Relaxed structures from a DFT study of interstitial Cl in amorphous In-Ga-Zn oxide (In:Ga:Zn = 3:1:1)

They can include metastable forms and reference structures, such as a clean host or a free molecule. Learned potentials proposed many of the starting structures, and made any amorphous part.

A periodic cell (ClGa14In42O98Zn14, charge -1), relaxed in r2SCAN:
169
Lattice="12.9138 0 0 0 12.9138 0 0 0 12.9138" pbc="T T T"
In 4.712 10.611 0.011
O 8.535 9.754 0.241
O 3.702 12.458 0.213
Ga 5.039 0.815 0.371
Ga 9.426 1.428 0.418
O 4.033 2.443 0.419
O 11.293 1.86 0.48
O 1.076 5.911 0.688
O 11.643 8.377 0.742
In 1.958 2.499 0.766
O 8.44 6.172 0.878
Zn 2.258 9.021 0.861
O 11.355 4.885 1.008
In 12.888 12.775 1.041
O 5.914 5.122 1.126
O 6.447 11.673 1.075
O 1.04 10.859 1.285
Ga 2.753 5.806 1.373
O 6.142 8.359 1.473
O 3.552 7.389 1.669
O 11.269 11.206 1.689
O 6.007 1.411 1.766
Ga 11.742 3.211 1.781
In 12.338 6.611 1.831
Ga 12.521 9.689 1.798
O 3.767 10.118 1.874
O 1.81 0.655 2.04
O 8.965 0.893 2.118
In 5.172 3.415 2.099
In 7.463 9.956 2.094
O 0.629 3.153 2.204
O 3.131 4.258 2.249
O 1.007 8.313 2.165
Ga 7.256 0.118 2.374
In 7.077 6.491 2.392
In 2.782 11.809 2.402
Cl 8.069 3.493 2.546
O 12.064 0.581 2.869
In 4.6 8.603 3.072
O 8.441 8.382 3.155
O 8.251 11.552 3.16
In 10.259 12.443 3.239
O 10.97 3.38 3.449
O 12.019 9.285 3.541
O 0.839 6.012 3.681
O 11.055 6.644 3.738
In 9.694 5.002 3.829
In 1.874 4.016 3.94
O 5.643 6.951 3.886
Ga 1.422 7.804 3.889
In 0.879 0.766 3.962
O 6.08 9.802 4.047
O 5.273 3.318 4.107
O 4.031 12.382 4.13
O 6.677 0.62 4.181
O 7.894 5.857 4.299
In 10.17 8.758 4.279
O 1.261 11.515 4.259
O 3.155 7.892 4.411
Zn 4.617 1.514 4.584
O 2.48 2.024 4.572
Zn 8.22 1.65 4.711
O 10.745 10.986 4.792
Zn 6.743 4.325 4.94
O 9.95 0.863 4.99
In 7.226 8.091 4.968
Ga 12.705 10.377 4.961
In 6.17 11.674 4.978
In 12.309 5.7 5.299
O 0.696 8.657 5.347
In 11.356 2.481 5.402
O 0.283 3.743 5.411
In 4.271 6.501 5.519
O 2.96 4.762 5.684
In 2.853 11.512 5.719
O 10.489 4.641 5.778
O 0.026 1.067 5.888
O 8.031 3.157 5.907
O 9 8.442 5.993
Zn 1.464 2.339 6.316
O 7.749 11.313 6.267
O 5.672 5.135 6.38
In 9.758 11.939 6.374
O 5.119 1.79 6.504
O 5.79 7.865 6.492
O 2.944 9.694 6.616
O 12.789 10.77 6.737
O 4.866 11.649 6.741
O 0.423 6.521 6.872
Ga 1.673 8.359 6.925
In 4.358 3.714 7.147
Zn 1.901 5.252 7.307
O 3.071 7.056 7.273
O 2.195 12.657 7.325
In 4.82 9.528 7.405
In 7.084 2.147 7.502
Ga 9.618 4.35 7.452
Zn 6.699 6.383 7.506
O 8.482 0.597 7.592
O 11.075 2.801 7.566
O 11 0.04 7.741
O 2.727 2.416 7.688
In 0.13 12.636 7.689
O 8.436 5.741 7.823
In 3.98 0.583 7.937
Zn 8.659 9.117 7.869
O 10.043 10.451 7.948
Zn 11.996 9.673 8.244
In 7.166 11.857 8.244
O 6.644 9.844 8.338
Ga 9.977 1.461 8.409
O 0.921 8.663 8.591
O 8.818 3.008 8.706
O 5.886 3.325 8.747
O 10.933 5.191 8.664
O 5.903 0.514 8.807
O 3.382 4.779 8.752
O 0.703 4.585 8.874
In 12.735 6.642 8.896
Ga 3.794 6.659 8.999
Ga 12.033 3.602 9.053
O 5.652 6.505 9.201
O 11.221 8.022 9.19
O 4.206 8.746 9.294
O 12.473 11.395 9.387
O 0.21 1.96 9.45
In 9.472 6.535 9.545
In 2.097 3.008 9.609
O 8.271 8.191 9.555
In 10.327 11.694 9.684
Zn 6.523 4.876 9.835
O 8.268 11.731 9.987
O 3.507 1.376 10.136
In 6.277 8.629 10.061
O 10.357 0.954 10.185
O 2.405 6.989 10.183
In 2.378 9.143 10.322
In 5.583 1.927 10.352
Zn 9.287 3.253 10.612
O 8.264 5.014 10.726
O 2.138 11.343 10.715
O 11.296 3.536 10.849
O 12.611 6.302 11.047
Ga 0.321 11.1 11.041
O 10.654 10.087 11.094
In 12.094 1.484 11.288
Zn 2.623 0.137 11.442
O 5.874 3.749 11.428
In 11.688 8.275 11.403
O 6.007 10.329 11.383
O 0.593 9.318 11.518
O 2.14 3.689 11.628
In 1.601 5.728 11.573
O 10.103 6.863 11.6
O 6.559 7.338 11.726
O 6.098 0.601 11.815
In 7.389 11.821 11.847
Zn 4.108 3.985 12.03
Zn 11.22 5.177 12.003
O 12.13 12.233 12.046
O 1.077 1.129 12.349
O 3.513 8.953 12.26
O 8.639 2.787 12.401
O 3.584 5.746 12.544
In 8.471 7.796 12.486
O 9.149 12.669 12.58
In 7.533 4.567 12.701
In 4.899 7.341 12.911
In 10.269 10.95 12.865

A periodic cell (ClGa14In42O98Zn14, charge -1), relaxed in HSE06:
169
Lattice="12.9138 0 0 0 12.9138 0 0 0 12.9138" pbc="T T T"
In 4.723 10.65 0.019
O 3.713 12.476 0.185
O 8.581 9.688 0.272
Ga 5.029 0.84 0.361
Ga 9.431 1.42 0.419
O 11.282 1.883 0.475
O 4.01 2.453 0.456
O 1.117 5.926 0.695
O 11.677 8.34 0.742
In 1.944 2.472 0.756
O 8.409 6.121 0.881
Zn 2.268 9.049 0.897
O 11.393 4.898 1.007
In 12.904 12.732 1.031
O 6.472 11.655 1.061
O 5.943 5.029 1.159
O 1.045 10.832 1.312
Ga 2.793 5.821 1.382
O 6.155 8.329 1.48
O 3.558 7.427 1.655
O 11.27 11.178 1.665
O 6.008 1.394 1.759
Ga 11.754 3.222 1.779
In 12.374 6.598 1.838
Ga 12.511 9.665 1.804
O 3.797 10.146 1.887
O 1.804 0.623 2.033
O 8.965 0.862 2.104
In 5.156 3.379 2.134
In 7.481 9.93 2.082
O 0.647 3.152 2.183
O 1.007 8.307 2.192
O 3.158 4.305 2.301
Ga 7.259 0.082 2.359
In 7.048 6.449 2.388
In 2.771 11.796 2.439
Cl 8.1 3.439 2.61
O 12.072 0.544 2.837
In 4.615 8.601 3.068
O 8.28 11.522 3.126
O 8.442 8.365 3.153
In 10.267 12.43 3.231
O 11 3.394 3.454
O 11.995 9.281 3.549
O 0.836 6.007 3.69
In 9.697 4.992 3.848
O 11.058 6.623 3.754
In 0.864 0.763 3.946
In 1.877 4.019 3.945
O 5.643 6.947 3.887
Ga 1.437 7.789 3.902
O 6.09 9.799 4.039
O 5.28 3.276 4.122
O 4.005 12.379 4.139
O 6.683 0.567 4.162
O 7.89 5.839 4.275
In 10.161 8.732 4.264
O 1.255 11.518 4.275
O 3.174 7.884 4.4
Zn 4.613 1.485 4.602
Zn 8.216 1.666 4.647
O 2.451 2.022 4.552
O 10.758 11.005 4.794
In 7.219 8.079 4.944
O 9.948 0.875 4.97
Zn 6.737 4.317 4.955
Ga 12.699 10.367 4.954
In 6.177 11.652 4.99
In 12.307 5.682 5.297
O 0.714 8.657 5.341
In 11.353 2.481 5.413
O 0.282 3.742 5.405
In 4.271 6.511 5.532
O 2.963 4.77 5.687
In 2.852 11.509 5.727
O 10.487 4.623 5.79
O 0.019 1.063 5.867
O 8.004 3.127 5.9
O 8.986 8.447 5.959
Zn 1.466 2.327 6.303
O 7.755 11.34 6.278
O 5.659 5.145 6.384
In 9.755 11.958 6.36
O 5.102 1.793 6.521
O 5.797 7.882 6.484
O 2.943 9.699 6.624
O 12.791 10.731 6.734
O 4.856 11.64 6.714
O 0.393 6.519 6.868
Ga 1.669 8.371 6.932
In 4.352 3.721 7.149
Zn 1.895 5.271 7.304
O 3.065 7.065 7.279
O 2.185 12.671 7.309
In 4.815 9.532 7.408
In 7.088 2.15 7.497
Ga 9.635 4.355 7.477
Zn 6.698 6.394 7.518
O 8.48 0.61 7.617
O 11.092 2.812 7.584
In 0.115 12.593 7.637
O 11.005 0.056 7.704
O 2.715 2.432 7.691
O 8.434 5.725 7.831
Zn 8.649 9.143 7.825
In 3.961 0.6 7.932
O 10.034 10.475 7.941
In 7.172 11.88 8.249
Zn 11.982 9.665 8.254
O 6.617 9.89 8.344
Ga 9.991 1.466 8.411
O 0.922 8.634 8.599
O 8.832 3.009 8.707
O 5.891 3.317 8.738
O 3.378 4.787 8.746
O 10.924 5.203 8.69
O 5.874 0.501 8.804
O 0.695 4.615 8.88
In 12.708 6.641 8.889
Ga 3.796 6.665 9.003
Ga 12.038 3.614 9.08
O 5.644 6.507 9.204
O 11.211 8.022 9.198
O 4.212 8.769 9.298
O 12.459 11.405 9.362
O 0.217 2.019 9.506
In 9.45 6.546 9.546
O 8.229 8.168 9.461
In 2.097 3.04 9.61
In 10.323 11.695 9.675
Zn 6.506 4.875 9.845
O 8.271 11.737 9.986
O 3.496 1.392 10.122
In 6.286 8.67 10.056
O 10.39 0.931 10.169
O 2.467 7.009 10.239
In 5.558 1.929 10.327
In 2.38 9.153 10.325
Zn 9.28 3.279 10.615
O 2.113 11.341 10.688
O 8.242 5.022 10.751
O 11.275 3.545 10.861
O 12.629 6.32 11.049
Ga 0.297 11.097 11.014
O 10.687 10.111 11.097
In 12.091 1.492 11.299
Zn 2.612 0.13 11.418
O 5.858 3.729 11.42
In 11.685 8.278 11.404
O 6.022 10.352 11.402
O 0.581 9.323 11.487
O 2.157 3.72 11.625
In 1.617 5.751 11.588
O 10.089 6.884 11.589
O 6.551 7.399 11.725
O 6.088 0.634 11.806
In 7.371 11.873 11.821
Zn 11.233 5.196 12.001
O 12.146 12.242 12.046
Zn 4.114 4 12.068
O 1.074 1.13 12.346
O 3.514 9.01 12.271
O 8.628 2.768 12.402
In 8.458 7.748 12.529
O 3.625 5.772 12.566
O 9.141 12.66 12.572
In 7.515 4.514 12.709
In 4.878 7.418 12.878
In 10.245 10.944 12.86

A periodic cell (Ga14In42O98Zn14), relaxed in r2SCAN:
168
Lattice="12.9138 0 0 0 12.9138 0 0 0 12.9138" pbc="T T T"
In 4.691 10.637 0.011
O 8.518 9.819 0.173
O 3.705 12.492 0.221
Ga 5.068 0.835 0.339
O 4.034 2.448 0.387
Ga 9.372 1.567 0.55
O 11.259 1.894 0.49
O 1.086 5.915 0.689
In 1.968 2.521 0.781
O 8.426 6.309 0.773
O 11.665 8.373 0.753
Zn 2.241 9.065 0.863
In 0.001 12.783 1.028
O 11.338 4.905 1.063
O 5.979 5.106 1.132
O 6.402 11.721 1.071
O 1.049 10.866 1.28
Ga 2.768 5.806 1.363
O 6.128 8.437 1.444
O 6.136 1.517 1.629
O 3.604 7.362 1.696
O 11.303 11.226 1.679
Ga 11.75 3.206 1.783
In 12.364 6.631 1.836
Ga 12.52 9.699 1.801
O 3.755 10.13 1.886
In 5.18 3.424 2.032
In 7.482 9.999 2.034
O 1.819 0.672 2.059
O 0.623 3.166 2.222
O 3.119 4.245 2.228
O 1.031 8.328 2.174
Ga 7.283 0.167 2.316
O 8.883 1.253 2.329
In 7.123 6.597 2.347
In 2.776 11.821 2.413
O 12.068 0.615 2.838
O 8.408 11.622 2.91
In 4.643 8.62 3.059
O 8.396 8.413 3.227
In 10.311 12.465 3.244
O 10.867 3.271 3.41
O 7.8 4.999 3.522
O 12.009 9.275 3.541
O 0.821 6.033 3.691
In 9.76 4.966 3.758
O 11.027 6.653 3.77
In 1.867 4.05 3.937
Ga 1.464 7.807 3.888
In 0.861 0.781 3.966
O 5.21 3.237 4.026
O 5.869 7.093 3.977
O 6.044 10 3.973
O 6.701 0.599 4.093
O 3.96 12.432 4.186
In 10.167 8.749 4.308
O 1.225 11.525 4.258
O 3.212 7.866 4.38
Zn 8.313 1.634 4.494
Zn 4.444 1.542 4.58
O 2.428 2.06 4.585
O 10.713 10.956 4.805
Zn 6.694 4.145 4.872
O 9.99 0.812 5.016
Ga 12.69 10.364 4.962
In 6.033 11.821 5.033
In 7.167 8.552 5.061
In 12.3 5.728 5.33
O 0.728 8.664 5.335
In 11.334 2.477 5.416
O 0.249 3.765 5.392
In 4.34 6.53 5.51
O 2.989 4.789 5.666
O 8.035 3.045 5.791
O 10.459 4.648 5.754
In 2.767 11.51 5.757
O 0.013 1.08 5.894
O 8.981 8.433 6.043
O 7.673 11.277 6.221
Zn 1.424 2.376 6.332
O 5.735 5.124 6.29
In 9.717 11.935 6.375
O 5.091 1.778 6.462
O 5.777 7.938 6.514
O 2.942 9.682 6.603
O 12.788 10.771 6.737
O 4.801 11.666 6.794
O 0.441 6.542 6.884
Ga 1.678 8.346 6.928
In 4.375 3.729 7.121
Zn 1.929 5.268 7.302
O 3.096 7.062 7.262
In 7.089 2.101 7.415
Zn 6.73 6.407 7.421
O 2.163 12.675 7.356
Ga 9.647 4.366 7.467
In 4.793 9.568 7.457
O 8.484 0.552 7.599
O 11.079 2.813 7.57
O 2.722 2.445 7.67
In 0.106 12.648 7.695
O 10.982 0.036 7.765
O 8.468 5.789 7.789
In 3.962 0.602 7.941
Zn 8.683 9.096 7.987
O 10.009 10.466 7.961
Zn 12.008 9.68 8.246
In 7.185 11.841 8.277
Ga 9.967 1.469 8.414
O 6.679 9.82 8.355
O 10.957 5.206 8.648
O 0.933 8.668 8.597
O 8.807 3.013 8.67
O 5.915 3.319 8.666
O 3.413 4.788 8.738
O 5.916 0.521 8.763
O 0.717 4.598 8.867
In 12.756 6.661 8.914
Ga 3.809 6.664 8.988
Ga 12.044 3.615 9.065
O 5.679 6.533 9.123
O 11.221 8.042 9.177
O 4.197 8.773 9.318
O 12.468 11.391 9.387
O 0.198 1.977 9.469
In 9.499 6.539 9.536
In 2.098 3.015 9.6
Zn 6.526 4.879 9.744
In 10.337 11.71 9.685
O 8.311 8.229 9.761
O 8.285 11.754 10.039
O 3.514 1.388 10.113
In 6.245 8.625 10.074
O 10.318 0.991 10.207
O 2.428 6.995 10.181
In 5.603 1.943 10.302
In 2.362 9.154 10.333
Zn 9.278 3.251 10.626
O 8.268 5.024 10.643
O 2.128 11.366 10.735
O 11.285 3.567 10.857
Ga 0.31 11.123 11.048
O 12.626 6.32 11.054
O 10.659 10.12 11.129
In 12.068 1.519 11.309
Zn 2.625 0.165 11.446
O 5.868 3.783 11.352
In 11.69 8.294 11.424
O 6.004 10.324 11.4
O 0.586 9.34 11.524
O 2.141 3.697 11.615
In 1.613 5.736 11.57
O 10.132 6.857 11.581
O 6.508 7.292 11.706
O 6.081 0.595 11.754
In 7.385 11.834 11.884
Zn 4.108 3.986 11.985
Zn 11.219 5.196 12.036
O 12.107 12.271 12.038
In 8.462 7.89 12.297
O 3.488 8.971 12.272
O 1.065 1.154 12.369
O 8.649 2.93 12.484
O 3.598 5.744 12.543
In 7.504 4.709 12.611
O 9.052 12.763 12.818
In 4.872 7.377 12.899
In 10.251 11.053 12.87
